Relaxed structures: Im-3m Na(110) on Pbcn Rh2O3(001)

6 cells of Na(110) on 2 of Rh2O3(001), with [1-1-1] along [100]; the film is strained by +1.0% and +0.0% in the plane and −0.3% along its normal. The learned potential PET-MAD placed the film on the substrate, for up to three pairs of terminations. DFT then relaxed up to 6 Å on each side of the interface, with the rest of the substrate held and the rest of the film rigid, and the same atoms of each slab alone.

The interface (Na24O108Rh72), relaxed in r2SCAN+rVV10:
204
Lattice="0 7.2436 0 -10.3537 0 0 0 0 48" pbc="T T F"
O -10.059 3.903 6.981
O -4.882 3.903 6.981
O -9.825 1.119 7.641
O -4.648 1.119 7.641
O -7.264 2.558 7.601
O -2.087 2.558 7.601
Rh -6.465 4.372 8.003
Rh -1.288 4.372 8.003
Rh -9.012 6.564 8.112
Rh -3.835 6.564 8.112
Rh -6.495 0.841 8.283
Rh -1.318 0.841 8.283
Rh -9.08 2.889 8.275
Rh -3.903 2.889 8.275
O -5.769 6.177 8.717
O -0.592 6.177 8.717
O -8.323 4.759 8.81
O -3.146 4.759 8.81
O -7.989 0.088 9.507
O -2.812 0.088 9.507
O -5.462 3.621 9.522
O -0.285 3.621 9.522
O -5.727 1.097 10.289
O -0.55 1.097 10.289
O -8.327 2.533 10.266
O -3.15 2.533 10.266
Rh -9.061 4.394 10.686
Rh -3.885 4.394 10.686
Rh -6.464 6.485 10.674
Rh -1.288 6.485 10.674
Rh -9.062 0.787 11.029
Rh -3.885 0.787 11.029
Rh -6.488 2.85 11.028
Rh -1.311 2.85 11.028
O -7.215 4.718 11.459
O -2.038 4.718 11.459
O -9.799 6.152 11.459
O -4.622 6.152 11.459
O -7.502 0 12.205
O -2.325 0 12.205
O -10.1 3.622 12.209
O -4.923 3.622 12.209
O -9.805 1.097 12.936
O -4.628 1.097 12.936
O -7.216 2.525 12.936
O -2.039 2.525 12.936
Rh -6.472 4.395 13.383
Rh -1.295 4.395 13.383
Rh -9.061 6.47 13.383
Rh -3.884 6.47 13.383
Rh -6.47 0.773 13.71
Rh -1.293 0.773 13.71
Rh -9.058 2.849 13.71
Rh -3.881 2.849 13.71
O -8.314 4.718 14.157
O -3.137 4.718 14.157
O -5.726 6.147 14.157
O -0.549 6.147 14.157
O -8.027 0 14.892
O -2.85 0 14.892
O -5.439 3.622 14.892
O -0.262 3.622 14.892
O -5.726 1.097 15.626
O -0.549 1.097 15.626
O -8.314 2.525 15.626
O -3.137 2.525 15.626
Rh -9.058 4.395 16.073
Rh -3.881 4.395 16.073
Rh -6.47 6.47 16.073
Rh -1.293 6.47 16.073
Rh -9.061 0.773 16.401
Rh -3.884 0.773 16.401
Rh -6.472 2.849 16.401
Rh -1.295 2.849 16.401
O -7.216 4.718 16.847
O -2.039 4.718 16.847
O -9.805 6.147 16.847
O -4.628 6.147 16.847
O -7.503 0 17.582
O -2.327 0 17.582
O -10.092 3.622 17.582
O -4.915 3.622 17.582
O -9.805 1.097 18.316
O -4.628 1.097 18.316
O -7.216 2.525 18.316
O -2.039 2.525 18.316
Rh -6.472 4.395 18.763
Rh -1.295 4.395 18.763
Rh -9.061 6.47 18.763
Rh -3.884 6.47 18.763
Rh -6.47 0.773 19.091
Rh -1.293 0.773 19.091
Rh -9.058 2.849 19.091
Rh -3.881 2.849 19.091
O -8.314 4.718 19.538
O -3.137 4.718 19.538
O -5.726 6.147 19.538
O -0.549 6.147 19.538
O -8.027 0 20.272
O -2.85 0 20.272
O -5.439 3.622 20.272
O -0.262 3.622 20.272
O -5.726 1.097 21.006
O -0.549 1.097 21.006
O -8.314 2.525 21.006
O -3.137 2.525 21.006
Rh -9.058 4.395 21.453
Rh -3.881 4.395 21.453
Rh -6.47 6.47 21.453
Rh -1.293 6.47 21.453
Rh -9.061 0.773 21.781
Rh -3.884 0.773 21.781
Rh -6.472 2.849 21.781
Rh -1.295 2.849 21.781
O -7.216 4.718 22.228
O -2.039 4.718 22.228
O -9.805 6.147 22.228
O -4.628 6.147 22.228
O -7.503 0 22.962
O -2.327 0 22.962
O -10.092 3.622 22.962
O -4.915 3.622 22.962
O -9.805 1.097 23.697
O -4.628 1.097 23.697
O -7.216 2.525 23.697
O -2.039 2.525 23.697
Rh -6.472 4.395 24.143
Rh -1.295 4.395 24.143
Rh -9.061 6.47 24.143
Rh -3.884 6.47 24.143
Rh -6.47 0.773 24.471
Rh -1.293 0.773 24.471
Rh -9.058 2.849 24.471
Rh -3.881 2.849 24.471
O -8.314 4.718 24.918
O -3.137 4.718 24.918
O -5.726 6.147 24.918
O -0.549 6.147 24.918
O -8.03 0 25.648
O -5.412 3.627 25.627
O -0.253 3.627 25.642
O -2.844 7.236 25.64
O -5.717 1.098 26.38
O -0.551 1.102 26.387
O -8.317 2.516 26.374
O -3.138 2.507 26.379
Rh -9.066 4.396 26.834
Rh -3.878 4.387 26.842
Rh -6.468 6.463 26.833
Rh -1.301 6.462 26.85
Rh -6.459 2.865 27.105
Rh -1.298 2.863 27.137
Rh -9.072 0.741 27.165
Rh -3.885 0.724 27.158
O -7.197 4.735 27.576
O -2.043 4.724 27.619
O -9.824 6.124 27.585
O -4.645 6.109 27.574
O -10.139 3.646 28.353
O -4.912 3.623 28.372
O -7.533 7.16 28.394
O -2.35 7.151 28.422
O -7.286 2.564 28.896
O -4.651 1.005 29.004
O -2.099 2.524 28.962
O -9.817 1.031 29.061
Rh -6.506 4.319 29.515
Rh -9.053 6.432 29.545
Rh -1.33 4.291 29.583
Rh -3.91 6.493 29.63
Rh -1.418 0.883 29.802
Rh -6.655 0.951 29.776
Rh -3.908 2.636 29.799
Rh -9.04 2.745 29.758
O -8.297 4.642 30.279
O -0.535 6.134 30.436
O -5.766 6.208 30.418
O -3.136 4.574 30.512
O -5.66 2.717 30.876
O -0.391 2.919 30.952
Na -9.594 0.979 31.897
Na -5.099 4.62 31.916
Na -2.189 6.189 31.943
Na -9.674 4.707 31.957
Na -5.223 0.737 32.066
Na -2.235 2.905 32.16
Na -7.271 2.701 34.954
Na -7.328 6.332 35.066
Na -0.442 0.2 35.244
Na -3.803 1.536 35.299
Na -0.405 3.838 35.32
Na -3.819 5.182 35.297
Na -5.58 0.299 38.127
Na -9.031 1.506 38.127
Na -2.128 2.713 38.127
Na -5.58 3.921 38.127
Na -9.031 5.128 38.127
Na -2.128 6.335 38.127
Na -0.402 0.303 41.075
Na -3.854 1.51 41.075
Na -7.305 2.717 41.075
Na -0.402 3.925 41.075
Na -3.854 5.132 41.075
Na -7.305 6.339 41.075

The strained slab of Im-3m Na(110) alone (Na24), relaxed in r2SCAN+rVV10:
24
Lattice="0 7.2436 0 -10.3537 0 0 0 0 22.4" pbc="T T F"
Na -9.025 1.513 6.827
Na -2.118 2.651 6.82
Na -5.524 3.928 6.816
Na -2.107 6.266 6.825
Na -5.562 0.316 6.874
Na -8.993 5.125 6.859
Na -0.367 0.276 9.687
Na -3.792 1.505 9.724
Na -7.263 2.728 9.682
Na -0.398 3.878 9.706
Na -3.843 5.127 9.71
Na -7.275 6.337 9.732
Na -5.569 0.32 12.637
Na -9.02 1.528 12.637
Na -2.117 2.735 12.637
Na -5.569 3.942 12.637
Na -9.02 5.149 12.637
Na -2.117 6.357 12.637
Na -0.392 0.325 15.584
Na -3.843 1.532 15.584
Na -7.294 2.739 15.584
Na -0.392 3.946 15.584
Na -3.843 5.154 15.584
Na -7.294 6.361 15.584
